Relaxed structures from a DFT study of the rock-salt TiN(001) / C11b MoSi2(110) junction

They can include metastable forms and reference structures, such as a clean host or a free molecule. Learned potentials proposed many of the starting structures, and made any amorphous part.

The stack (Mo30N60Si60Ti60), relaxed in r2SCAN under constraints:
210
Lattice="9.0063 0 0 2.6416 11.8627 0 0 0 34" pbc="T T F"
N 0 0 6.5
N 3.002 0 6.5
N 6.004 0 6.5
Ti 1.456 1.483 6.5
Ti 4.458 1.483 6.5
Ti 7.46 1.483 6.5
N 2.912 2.966 6.5
N 5.914 2.966 6.5
N 8.916 2.966 6.5
Ti 1.366 4.448 6.5
Ti 4.368 4.448 6.5
Ti 7.37 4.448 6.5
N 2.822 5.931 6.5
N 5.824 5.931 6.5
N 8.826 5.931 6.5
Ti 4.278 7.414 6.5
Ti 7.28 7.414 6.5
Ti 10.282 7.414 6.5
N 2.732 8.897 6.5
N 5.734 8.897 6.5
N 8.736 8.897 6.5
Ti 4.188 10.38 6.5
Ti 7.19 10.38 6.5
Ti 10.192 10.38 6.5
Ti 0 0 8.619
Ti 3.002 0 8.619
Ti 6.004 0 8.619
N 1.456 1.483 8.619
N 4.458 1.483 8.619
N 7.46 1.483 8.619
Ti 2.912 2.966 8.619
Ti 5.914 2.966 8.619
Ti 8.916 2.966 8.619
N 1.366 4.448 8.619
N 4.368 4.448 8.619
N 7.37 4.448 8.619
Ti 2.822 5.931 8.619
Ti 5.824 5.931 8.619
Ti 8.826 5.931 8.619
N 4.278 7.414 8.619
N 7.28 7.414 8.619
N 10.282 7.414 8.619
Ti 2.732 8.897 8.619
Ti 5.734 8.897 8.619
Ti 8.736 8.897 8.619
N 4.188 10.38 8.619
N 7.19 10.38 8.619
N 10.192 10.38 8.619
Ti 1.448 1.476 10.748
Ti 4.46 1.473 10.715
N 5.91 2.957 10.735
N 8.916 2.954 10.742
Ti 1.365 4.437 10.717
Ti 4.367 4.44 10.749
Ti 7.376 4.436 10.714
N 2.818 5.931 10.714
N 5.828 5.932 10.714
N 8.826 5.931 10.711
Ti 4.278 7.423 10.749
Ti 7.28 7.425 10.718
Ti 10.277 7.427 10.714
N 2.736 8.906 10.735
N 8.736 8.909 10.742
Ti 4.186 10.39 10.715
Ti 7.198 10.386 10.748
N 3.002 0 10.755
N 6.003 0.001 10.778
Ti 7.458 1.47 10.791
N 2.909 2.958 10.754
N 5.736 8.904 10.754
Ti 10.194 10.393 10.792
N 2.643 11.861 10.778
N 4.36 4.449 12.828
Ti 2.811 5.938 12.815
Ti 5.834 5.924 12.814
Ti 8.826 5.931 12.811
N 4.285 7.414 12.828
Ti 3.002 0 12.901
N 1.456 1.481 12.91
N 4.448 1.479 12.896
N 7.458 1.467 12.921
Ti 2.908 2.948 12.87
Ti 5.911 2.94 12.857
Ti 8.895 2.952 12.887
N 1.363 4.437 12.851
N 7.369 4.44 12.851
N 7.282 7.425 12.85
N 10.283 7.423 12.851
Ti 2.734 8.922 12.857
Ti 5.737 8.916 12.87
Ti 8.758 8.911 12.887
N 4.198 10.383 12.896
N 7.19 10.381 12.91
N 10.195 10.396 12.921
Ti 5.994 0.002 12.962
Ti 2.652 11.86 12.962
N 8.826 5.931 14.805
N 3.003 0 14.881
N 8.907 2.948 14.922
N 5.871 3.003 14.92
Ti 4.379 4.475 14.869
N 2.804 5.936 14.868
N 5.841 5.927 14.869
Ti 4.267 7.389 14.868
N 2.774 8.86 14.921
N 8.744 8.914 14.922
Ti 7.338 1.595 15.044
N 2.906 3.071 15.026
Ti 1.328 4.431 14.986
Ti 7.345 4.549 14.969
Ti 10.306 7.312 14.971
Ti 7.316 7.43 14.981
N 5.74 8.792 15.027
Ti 10.314 10.268 15.043
N 5.935 0.031 15.143
Ti 1.51 1.478 15.084
Ti 7.137 10.384 15.086
N 2.711 11.832 15.143
Ti 4.362 1.548 15.237
Ti 4.285 10.315 15.237
Mo 5.33 0.023 17.483
Si 2.987 1.247 17.527
Mo 3.14 3.869 17.49
Si 5.407 5.284 17.45
Si 9.957 5.348 17.49
Si 7.704 6.519 17.489
Si 3.247 6.58 17.451
Mo 5.515 7.997 17.489
Si 5.666 10.618 17.527
Mo 3.323 11.841 17.485
Si 0.832 2.624 17.604
Si 5.423 2.688 17.581
Si 3.232 9.177 17.583
Si 7.823 9.24 17.604
Si 7.577 1.389 17.689
Mo 7.645 3.935 17.677
Mo 10.016 7.929 17.679
Si 10.084 10.475 17.69
Si 2.053 4.604 19.731
Si 6.602 7.261 19.73
Si 8.678 0.642 19.818
Si 4.173 0.665 19.778
Mo 1.951 1.95 19.79
Mo 6.432 1.953 19.834
Si 4.221 3.301 19.773
Si 8.751 3.319 19.827
Si 6.539 4.618 19.784
Mo 4.327 5.932 19.771
Mo 8.83 5.932 19.799
Si 2.116 7.246 19.784
Si 8.909 8.545 19.828
Si 4.434 8.563 19.773
Mo 2.222 9.911 19.835
Mo 6.703 9.915 19.79
Si 4.481 11.199 19.779
Si 8.983 11.222 19.818
Mo 3.135 3.953 22.05
Si 9.925 5.281 22.047
Si 7.735 6.583 22.047
Mo 5.52 7.912 22.05
Mo 0.761 0.003 22.069
Si 3.04 1.322 22.067
Si 7.545 1.329 22.075
Si 0.857 2.63 22.067
Si 5.351 2.638 22.072
Mo 7.636 3.953 22.065
Si 5.418 5.282 22.05
Si 3.237 6.582 22.05
Mo 10.025 7.911 22.066
Si 3.304 9.226 22.072
Si 7.797 9.235 22.067
Si 5.614 10.543 22.067
Si 10.116 10.536 22.075
Mo 7.894 11.861 22.069
Si 4.167 0.653 24.324
Si 8.67 0.653 24.324
Mo 1.946 1.978 24.324
Mo 6.449 1.978 24.324
Si 4.228 3.303 24.324
Si 8.731 3.303 24.324
Si 2.045 4.607 24.324
Si 6.548 4.607 24.324
Mo 4.327 5.932 24.324
Mo 8.831 5.932 24.324
Si 2.106 7.257 24.324
Si 6.609 7.257 24.324
Si 4.427 8.561 24.324
Si 8.93 8.561 24.324
Mo 2.206 9.886 24.324
Mo 6.709 9.886 24.324
Si 4.488 11.211 24.324
Si 8.991 11.211 24.324
Mo 0.755 0.001 26.588
Mo 5.258 0.001 26.588
Si 3.037 1.326 26.588
Si 7.54 1.326 26.588
Si 0.854 2.63 26.588
Si 5.358 2.63 26.588
Mo 3.137 3.955 26.588
Mo 7.64 3.955 26.588
Si 5.419 5.28 26.588
Si 9.922 5.28 26.588
Si 3.236 6.584 26.588
Si 7.739 6.584 26.588
Mo 5.518 7.909 26.588
Mo 10.021 7.909 26.588
Si 3.297 9.234 26.588
Si 7.8 9.234 26.588
Si 5.618 10.538 26.588
Si 10.121 10.538 26.588

The stack (Mo30N60Si60Ti60), relaxed in r2SCAN under constraints:
210
Lattice="9.0063 0 0 2.6416 11.8627 0 0 0 34" pbc="T T F"
N 0 0 6.5
N 3.002 0 6.5
N 6.004 0 6.5
Ti 1.456 1.483 6.5
Ti 4.458 1.483 6.5
Ti 7.46 1.483 6.5
N 2.912 2.966 6.5
N 5.914 2.966 6.5
N 8.916 2.966 6.5
Ti 1.366 4.448 6.5
Ti 4.368 4.448 6.5
Ti 7.37 4.448 6.5
N 2.822 5.931 6.5
N 5.824 5.931 6.5
N 8.826 5.931 6.5
Ti 4.278 7.414 6.5
Ti 7.28 7.414 6.5
Ti 10.282 7.414 6.5
N 2.732 8.897 6.5
N 5.734 8.897 6.5
N 8.736 8.897 6.5
Ti 4.188 10.38 6.5
Ti 7.19 10.38 6.5
Ti 10.192 10.38 6.5
Ti 0 0 8.619
Ti 3.002 0 8.619
Ti 6.004 0 8.619
N 1.456 1.483 8.619
N 4.458 1.483 8.619
N 7.46 1.483 8.619
Ti 2.912 2.966 8.619
Ti 5.914 2.966 8.619
Ti 8.916 2.966 8.619
N 1.366 4.448 8.619
N 4.368 4.448 8.619
N 7.37 4.448 8.619
Ti 2.822 5.931 8.619
Ti 5.824 5.931 8.619
Ti 8.826 5.931 8.619
N 4.278 7.414 8.619
N 7.28 7.414 8.619
N 10.282 7.414 8.619
Ti 2.732 8.897 8.619
Ti 5.734 8.897 8.619
Ti 8.736 8.897 8.619
N 4.188 10.38 8.619
N 7.19 10.38 8.619
N 10.192 10.38 8.619
N 0.005 0.006 10.734
N 3.008 0.006 10.728
N 6.007 0.01 10.74
Ti 1.452 1.492 10.716
Ti 4.466 1.489 10.746
Ti 1.358 4.443 10.739
Ti 4.369 4.44 10.718
N 5.82 5.924 10.742
N 8.827 5.921 10.749
Ti 7.285 7.404 10.723
Ti 10.284 7.404 10.745
N 2.731 8.896 10.724
N 5.741 8.897 10.719
N 8.736 8.897 10.718
Ti 4.191 10.385 10.745
Ti 7.195 10.388 10.686
Ti 10.19 10.389 10.722
Ti 7.465 1.498 10.778
N 2.911 2.967 10.754
N 5.914 2.969 10.775
N 8.917 2.966 10.787
Ti 7.368 4.441 10.802
N 2.82 5.923 10.765
Ti 4.279 7.403 10.765
N 4.278 7.415 12.85
Ti 2.733 8.903 12.83
Ti 5.759 8.904 12.829
Ti 8.728 8.915 12.829
N 4.202 10.377 12.842
N 7.2 10.388 12.825
Ti 0.01 0.022 12.853
N 1.462 1.485 12.887
N 4.461 1.489 12.887
N 7.462 1.495 12.923
Ti 2.901 2.968 12.903
N 1.363 4.447 12.926
N 4.357 4.443 12.899
N 7.365 4.437 12.93
Ti 2.826 5.899 12.886
Ti 5.822 5.911 12.877
Ti 8.803 5.914 12.907
N 7.282 7.407 12.866
N 10.283 7.404 12.862
N 10.199 10.386 12.857
Ti 5.664 11.852 12.86
Ti 8.655 11.856 12.891
Ti 5.903 2.975 12.956
Ti 8.926 2.97 12.973
N 8.737 8.901 14.831
N 6.018 0.029 14.882
N 2.903 2.954 14.88
N 5.781 5.955 14.934
Ti 4.292 7.429 14.893
Ti 10.262 7.396 14.941
N 2.727 8.912 14.909
N 5.772 8.91 14.883
Ti 4.224 10.353 14.909
N 2.679 11.824 14.93
N 5.677 11.812 14.859
Ti 4.41 1.478 15.024
N 8.824 5.923 14.951
Ti 7.266 7.541 14.997
Ti 10.231 10.302 14.974
Ti 7.565 1.385 15.062
N 8.975 2.92 15.147
N 5.845 2.984 15.14
Ti 7.245 4.553 15.051
N 2.816 6.028 15.083
Ti 1.527 1.396 15.194
Ti 1.415 4.436 15.159
Ti 7.247 10.435 15.25
Ti 4.257 4.479 15.296
Si 2.8 1.493 17.526
Mo 5.116 2.833 17.539
Mo 9.468 2.784 17.47
Mo 2.895 6.633 17.46
Si 5.173 8.085 17.521
Si 9.718 8.104 17.547
Si 7.454 9.27 17.545
Si 3.012 9.383 17.471
Si 0.379 0.093 17.574
Si 4.92 0.153 17.554
Si 2.784 4.015 17.556
Si 9.611 5.423 17.639
Si 5.201 5.485 17.641
Si 7.21 1.392 17.707
Si 7.347 4.175 17.715
Mo 7.419 6.717 17.725
Mo 5.237 10.705 17.655
Mo 9.784 10.708 17.692
Mo 3.84 0.836 19.817
Si 1.614 2.116 19.79
Si 6.113 2.136 19.842
Si 3.947 3.442 19.807
Si 8.452 3.419 19.843
Mo 1.727 4.735 19.815
Si 3.988 6.081 19.809
Si 1.825 7.382 19.766
Si 6.307 7.397 19.83
Mo 4.083 8.687 19.832
Mo 8.602 8.71 19.844
Si 6.373 10.035 19.795
Si 10.888 10.029 19.814
Si 4.188 11.341 19.821
Si 8.676 11.329 19.837
Mo 8.354 0.832 19.865
Mo 6.207 4.738 19.869
Si 8.521 6.097 19.865
Si 0.432 0.145 22.106
Si 4.928 0.151 22.092
Si 2.744 1.457 22.089
Si 7.246 1.452 22.1
Mo 5.026 2.778 22.104
Mo 9.541 2.784 22.1
Si 2.813 4.099 22.099
Si 7.318 4.106 22.109
Si 5.122 5.415 22.105
Si 9.636 5.407 22.101
Mo 2.902 6.725 22.092
Mo 7.408 6.731 22.107
Si 5.186 8.06 22.086
Si 9.699 8.059 22.084
Si 3.004 9.362 22.089
Si 7.508 9.365 22.087
Mo 5.289 10.691 22.095
Mo 9.795 10.691 22.103
Mo 3.84 0.803 24.36
Mo 8.343 0.803 24.36
Si 1.619 2.129 24.36
Si 6.122 2.129 24.36
Si 3.94 3.432 24.36
Si 8.443 3.432 24.36
Mo 1.719 4.758 24.36
Mo 6.222 4.758 24.36
Si 4.001 6.083 24.36
Si 8.504 6.083 24.36
Si 1.818 7.387 24.36
Si 6.321 7.387 24.36
Mo 4.1 8.712 24.36
Mo 8.603 8.712 24.36
Si 6.382 10.037 24.36
Si 10.885 10.037 24.36
Si 4.2 11.341 24.36
Si 8.703 11.341 24.36
Si 0.428 0.151 26.625
Si 4.932 0.151 26.625
Si 2.749 1.455 26.625
Si 7.252 1.455 26.625
Mo 5.031 2.781 26.625
Mo 9.534 2.781 26.625
Si 2.81 4.106 26.625
Si 7.313 4.106 26.625
Si 5.13 5.41 26.625
Si 9.634 5.41 26.625
Mo 2.909 6.735 26.625
Mo 7.413 6.735 26.625
Si 5.192 8.06 26.625
Si 9.695 8.06 26.625
Si 3.009 9.364 26.625
Si 7.512 9.364 26.625
Mo 5.291 10.689 26.625
Mo 9.794 10.689 26.625

The stack (Mo30N60Si60Ti60), relaxed in r2SCAN under constraints:
210
Lattice="9.0063 0 0 2.6416 11.8627 0 0 0 34" pbc="T T F"
N 0 0 6.5
N 3.002 0 6.5
N 6.004 0 6.5
Ti 1.456 1.483 6.5
Ti 4.458 1.483 6.5
Ti 7.46 1.483 6.5
N 2.912 2.966 6.5
N 5.914 2.966 6.5
N 8.916 2.966 6.5
Ti 1.366 4.448 6.5
Ti 4.368 4.448 6.5
Ti 7.37 4.448 6.5
N 2.822 5.931 6.5
N 5.824 5.931 6.5
N 8.826 5.931 6.5
Ti 4.278 7.414 6.5
Ti 7.28 7.414 6.5
Ti 10.282 7.414 6.5
N 2.732 8.897 6.5
N 5.734 8.897 6.5
N 8.736 8.897 6.5
Ti 4.188 10.38 6.5
Ti 7.19 10.38 6.5
Ti 10.192 10.38 6.5
Ti 0 0 8.619
Ti 3.002 0 8.619
Ti 6.004 0 8.619
N 1.456 1.483 8.619
N 4.458 1.483 8.619
N 7.46 1.483 8.619
Ti 2.912 2.966 8.619
Ti 5.914 2.966 8.619
Ti 8.916 2.966 8.619
N 1.366 4.448 8.619
N 4.368 4.448 8.619
N 7.37 4.448 8.619
Ti 2.822 5.931 8.619
Ti 5.824 5.931 8.619
Ti 8.826 5.931 8.619
N 4.278 7.414 8.619
N 7.28 7.414 8.619
N 10.282 7.414 8.619
Ti 2.732 8.897 8.619
Ti 5.734 8.897 8.619
Ti 8.736 8.897 8.619
N 4.188 10.38 8.619
N 7.19 10.38 8.619
N 10.192 10.38 8.619
N 3.002 0.004 10.717
N 6.009 0.005 10.731
N 9.004 0.005 10.725
Ti 1.452 1.494 10.73
Ti 4.461 1.491 10.739
N 2.916 2.968 10.745
Ti 4.368 4.448 10.707
N 5.82 5.928 10.745
Ti 4.275 7.406 10.74
Ti 7.284 7.403 10.731
N 2.727 8.892 10.731
N 5.734 8.893 10.717
N 8.738 8.892 10.725
Ti 4.189 10.38 10.733
Ti 7.188 10.38 10.734
Ti 10.192 10.38 10.684
Ti 7.466 1.493 10.758
N 5.916 2.971 10.773
N 8.915 2.972 10.769
Ti 1.358 4.45 10.774
Ti 7.377 4.446 10.772
N 2.82 5.925 10.772
N 8.827 5.924 10.769
Ti 10.276 7.404 10.756
Ti 3.01 0.009 12.824
Ti 5.725 8.888 12.823
Ti 8.749 8.913 12.847
N 4.19 10.375 12.838
N 7.188 10.384 12.838
N 10.192 10.38 12.828
Ti 11.635 11.845 12.848
N 1.46 1.489 12.867
N 4.467 1.482 12.861
N 7.466 1.494 12.89
Ti 2.915 3.005 12.872
Ti 5.907 2.977 12.923
Ti 8.924 2.978 12.93
N 4.368 4.448 12.894
N 7.371 4.441 12.935
N 1.366 4.455 12.934
Ti 2.828 5.919 12.92
Ti 5.822 5.89 12.871
Ti 8.819 5.918 12.929
N 4.268 7.414 12.86
N 7.276 7.408 12.866
N 10.276 7.403 12.888
Ti 2.693 8.911 12.86
Ti 8.684 11.848 12.86
N 2.955 2.937 14.88
N 5.781 5.961 14.881
N 2.702 8.912 14.888
N 5.738 8.923 14.885
N 8.739 8.91 14.858
Ti 4.202 10.373 14.92
Ti 7.174 10.386 14.917
N 2.639 11.849 14.858
N 5.639 11.833 14.883
N 8.675 11.846 14.89
Ti 1.524 1.411 14.981
Ti 4.42 1.441 14.958
Ti 7.505 1.507 14.994
Ti 10.239 7.383 14.997
Ti 4.315 7.454 14.953
Ti 7.212 7.486 14.975
N 5.89 2.909 15.107
N 8.981 2.937 15.107
Ti 1.471 4.358 15.099
Ti 7.263 4.537 15.107
N 2.846 5.987 15.104
N 8.761 5.959 15.107
Ti 10.191 10.375 15.203
Ti 4.367 4.45 15.295
Si 3.142 1.126 17.496
Mo 5.484 2.536 17.456
Si 3.136 3.704 17.543
Si 5.609 5.214 17.542
Mo 3.267 6.384 17.464
Si 5.605 7.793 17.494
Si 3.434 9.083 17.546
Si 7.956 11.698 17.547
Si 7.61 1.035 17.626
Mo 0.853 2.483 17.559
Mo 7.893 6.432 17.555
Si 10.145 7.885 17.619
Si 7.928 9.11 17.561
Si 3.46 11.672 17.566
Si 7.738 3.841 17.693
Si 10.017 5.076 17.691
Mo 5.696 10.392 17.709
Mo 10.197 10.392 17.807
Mo 4.242 0.537 19.839
Si 2.014 1.811 19.79
Si 6.509 1.836 19.79
Si 4.349 3.137 19.78
Si 8.84 3.115 19.841
Mo 2.134 4.443 19.818
Mo 6.613 4.473 19.817
Si 4.398 5.78 19.78
Si 8.914 5.803 19.839
Si 2.238 7.082 19.788
Si 6.733 7.106 19.789
Mo 4.506 8.38 19.838
Si 6.792 9.733 19.83
Si 4.596 11.047 19.831
Mo 8.751 0.534 19.873
Mo 9.002 8.383 19.87
Si 2.315 9.735 19.878
Si 9.073 11.045 19.878
Si 3.147 1.162 22.083
Si 7.646 1.159 22.09
Mo 0.937 2.491 22.097
Mo 5.435 2.491 22.089
Si 3.219 3.8 22.093
Si 7.716 3.81 22.093
Si 5.527 5.116 22.093
Si 10.037 5.106 22.093
Mo 3.311 6.424 22.088
Mo 7.81 6.425 22.096
Si 5.6 7.753 22.083
Si 10.106 7.757 22.089
Si 3.418 9.058 22.096
Si 7.913 9.066 22.099
Mo 5.694 10.389 22.102
Mo 10.197 10.389 22.114
Si 3.475 11.712 22.1
Si 7.971 11.72 22.097
Mo 4.243 0.503 24.355
Mo 8.746 0.503 24.355
Si 2.022 1.828 24.355
Si 6.525 1.828 24.355
Si 4.343 3.132 24.355
Si 8.846 3.132 24.355
Mo 2.122 4.457 24.355
Mo 6.625 4.457 24.355
Si 4.404 5.782 24.355
Si 8.907 5.782 24.355
Si 2.221 7.086 24.355
Si 6.724 7.086 24.355
Mo 4.503 8.411 24.355
Mo 9.006 8.411 24.355
Si 2.282 9.736 24.355
Si 6.785 9.736 24.355
Si 4.603 11.04 24.355
Si 9.106 11.04 24.355
Si 3.152 1.155 26.619
Si 7.655 1.155 26.619
Mo 0.931 2.48 26.619
Mo 5.434 2.48 26.619
Si 3.213 3.805 26.619
Si 7.716 3.805 26.619
Si 5.533 5.109 26.619
Si 10.037 5.109 26.619
Mo 3.312 6.434 26.619
Mo 7.815 6.434 26.619
Si 5.594 7.759 26.619
Si 10.098 7.759 26.619
Si 3.412 9.063 26.619
Si 7.915 9.063 26.619
Mo 5.694 10.388 26.619
Mo 10.197 10.388 26.619
Si 3.473 11.713 26.619
Si 7.976 11.713 26.619

The stack (Mo30N59Si60Ti59), relaxed in r2SCAN under constraints:
208
Lattice="9.0063 0 0 2.6416 11.8627 0 0 0 34" pbc="T T F"
N 0 0 6.5
N 3.002 0 6.5
N 6.004 0 6.5
Ti 1.456 1.483 6.5
Ti 4.458 1.483 6.5
Ti 7.46 1.483 6.5
N 2.912 2.966 6.5
N 5.914 2.966 6.5
N 8.916 2.966 6.5
Ti 1.366 4.448 6.5
Ti 4.368 4.448 6.5
Ti 7.37 4.448 6.5
N 2.822 5.931 6.5
N 5.824 5.931 6.5
N 8.826 5.931 6.5
Ti 4.278 7.414 6.5
Ti 7.28 7.414 6.5
Ti 10.282 7.414 6.5
N 2.732 8.897 6.5
N 5.734 8.897 6.5
N 8.736 8.897 6.5
Ti 4.188 10.38 6.5
Ti 7.19 10.38 6.5
Ti 10.192 10.38 6.5
Ti 0 0 8.619
Ti 3.002 0 8.619
Ti 6.004 0 8.619
N 1.456 1.483 8.619
N 4.458 1.483 8.619
N 7.46 1.483 8.619
Ti 2.912 2.966 8.619
Ti 5.914 2.966 8.619
Ti 8.916 2.966 8.619
N 1.366 4.448 8.619
N 4.368 4.448 8.619
N 7.37 4.448 8.619
Ti 2.822 5.931 8.619
Ti 5.824 5.931 8.619
Ti 8.826 5.931 8.619
N 4.278 7.414 8.619
N 7.28 7.414 8.619
N 10.282 7.414 8.619
Ti 2.732 8.897 8.619
Ti 5.734 8.897 8.619
Ti 8.736 8.897 8.619
N 4.188 10.38 8.619
N 7.19 10.38 8.619
N 10.192 10.38 8.619
N 3 0.001 10.71
N 6.006 0.004 10.736
Ti 1.451 1.486 10.695
Ti 4.466 1.483 10.742
Ti 7.458 1.496 10.686
N 2.914 2.973 10.726
N 5.913 2.971 10.75
N 8.916 2.966 10.75
Ti 10.284 7.407 10.746
N 2.726 8.897 10.732
N 5.734 8.889 10.729
Ti 4.194 10.37 10.717
Ti 7.191 10.375 10.745
N 2.645 11.861 10.732
Ti 1.36 4.448 10.77
Ti 7.367 4.444 10.766
Ti 4.369 4.465 10.775
N 2.815 5.932 10.766
N 5.828 5.927 10.784
N 8.824 5.93 10.758
Ti 4.274 7.41 10.776
Ti 7.276 7.405 10.756
N 8.736 8.896 10.776
Ti 10.187 10.39 10.753
Ti 3 0.013 12.808
N 1.46 1.485 12.842
N 4.452 1.498 12.845
N 7.459 1.484 12.761
Ti 2.898 2.973 12.847
Ti 8.819 5.93 12.84
Ti 5.747 8.858 12.845
N 4.193 10.361 12.826
N 7.2 10.385 12.845
Ti 6.043 0.043 12.884
Ti 8.98 0.061 12.879
Ti 5.97 2.934 12.884
Ti 8.878 2.922 12.948
N 1.348 4.439 12.883
N 7.384 4.434 12.92
N 4.368 4.457 12.892
Ti 2.772 5.964 12.913
N 4.265 7.402 12.895
N 7.283 7.402 12.915
N 10.259 7.414 12.916
Ti 2.702 8.888 12.859
Ti 8.743 8.87 12.92
N 10.192 10.395 12.852
Ti 5.848 5.922 12.97
N 2.772 11.776 14.826
N 5.657 11.837 14.8
Ti 4.457 1.489 14.904
N 8.939 2.848 14.941
N 2.904 3.001 14.86
N 2.689 8.925 14.905
N 5.733 8.885 14.922
Ti 4.212 10.41 14.936
Ti 7.125 10.366 14.876
Ti 10.233 10.498 14.901
N 5.951 0.043 14.986
N 5.84 2.988 15.004
Ti 1.415 4.321 14.98
Ti 4.312 4.561 14.977
Ti 4.224 7.463 14.998
N 8.73 9.034 15.043
Ti 1.481 1.456 15.069
Ti 7.389 4.206 15.053
N 2.704 5.945 15.091
N 5.909 5.899 15.097
Ti 7.225 7.503 15.086
Ti 10.245 7.5 15.139
Si 6.165 0.258 16.816
Si 6.065 2.811 16.9
Mo 6.31 5.692 17.3
Si 8.638 6.847 17.31
Mo 8.709 9.464 17.286
Si 1.661 0.262 17.429
Mo 8.441 1.737 17.355
Si 8.649 4.374 17.385
Mo 1.954 5.643 17.394
Si 1.797 2.997 17.471
Si 2.025 8.341 17.527
Si 6.427 8.283 17.545
Si 6.524 10.909 17.516
Si 11.008 10.97 17.462
Mo 3.942 1.623 17.601
Si 4.076 4.178 17.59
Si 4.169 7.03 17.627
Mo 4.238 9.566 17.635
Si 0.53 1.032 19.622
Si 7.363 2.306 19.578
Si 7.431 4.942 19.615
Si 5.091 1.009 19.669
Si 2.861 2.302 19.724
Mo 5.177 3.666 19.734
Mo 9.663 3.669 19.663
Si 2.942 4.964 19.71
Si 5.279 6.246 19.711
Si 9.766 6.276 19.656
Mo 3.02 7.572 19.741
Mo 7.56 7.578 19.67
Si 9.81 8.921 19.672
Si 3.123 10.246 19.722
Si 7.66 10.231 19.654
Mo 5.406 11.544 19.73
Mo 9.921 11.527 19.702
Si 5.342 8.932 19.752
Mo 8.47 1.672 21.945
Si 4.077 4.285 21.94
Si 8.566 4.29 21.935
Si 6.518 10.899 21.95
Si 11.005 10.903 21.931
Si 1.675 0.342 21.954
Si 6.186 0.345 21.952
Mo 3.972 1.66 21.964
Si 1.743 2.989 21.954
Si 6.266 2.977 21.954
Mo 1.844 5.613 21.961
Mo 6.367 5.623 21.957
Si 4.137 6.938 21.975
Si 8.639 6.931 21.954
Si 6.459 8.242 21.957
Si 1.938 8.251 21.969
Mo 4.225 9.565 21.976
Mo 8.727 9.562 21.956
Si 0.558 1.01 24.217
Si 5.061 1.01 24.217
Si 2.879 2.314 24.217
Si 7.382 2.314 24.217
Mo 5.161 3.639 24.217
Mo 9.664 3.639 24.217
Si 2.94 4.964 24.217
Si 7.443 4.964 24.217
Si 5.26 6.268 24.217
Si 9.763 6.268 24.217
Mo 3.039 7.593 24.217
Mo 7.542 7.593 24.217
Si 5.321 8.918 24.217
Si 9.824 8.918 24.217
Si 3.139 10.222 24.217
Si 7.642 10.222 24.217
Mo 5.421 11.547 24.217
Mo 9.924 11.547 24.217
Si 1.688 0.336 26.481
Si 6.191 0.336 26.481
Mo 3.97 1.662 26.481
Mo 8.473 1.662 26.481
Si 1.749 2.987 26.481
Si 6.252 2.987 26.481
Si 4.069 4.291 26.481
Si 8.573 4.291 26.481
Mo 1.848 5.616 26.481
Mo 6.351 5.616 26.481
Si 4.13 6.941 26.481
Si 8.634 6.941 26.481
Si 1.948 8.245 26.481
Si 6.451 8.245 26.481
Mo 4.23 9.57 26.481
Mo 8.733 9.57 26.481
Si 6.512 10.895 26.481
Si 11.015 10.895 26.481
